Relaxed structures: Fm-3m LaN(100) on Fm-3m BaO(100)

1 cell of LaN(100) on 1 of BaO(100), with [01-1] along [011]; the film is strained by +4.3% and +4.3% in the plane and −2.2% along its normal. The learned potential PET-MAD placed the film on the substrate, for up to three pairs of terminations. DFT then relaxed up to 6 Å on each side of the interface, with the rest of the substrate held and the rest of the film rigid, and the same atoms of each slab alone.

The strained slab of Fm-3m LaN(100) alone (9 La and 9 N atoms), relaxed in r2SCAN+rVV10:
18
Lattice="3.9007 0 0 0 3.9007 0 0 0 33.6" pbc="T T F"
La 2.07 1.946 6.576
N 3.534 3.895 6.704
N 1.907 1.947 8.999
La 0.097 3.896 9.047
La 1.962 1.946 11.627
N 0.011 3.896 11.627
N 1.962 1.946 14.213
La 0.011 3.896 14.213
La 1.962 1.946 16.799
N 0.011 3.896 16.799
N 1.962 1.946 19.385
La 0.011 3.896 19.385
La 1.962 1.946 21.971
N 0.011 3.896 21.971
La 0.029 0.05 24.494
N 1.936 1.925 24.543
N 3.88 3.538 26.868
La 1.965 2.06 26.958
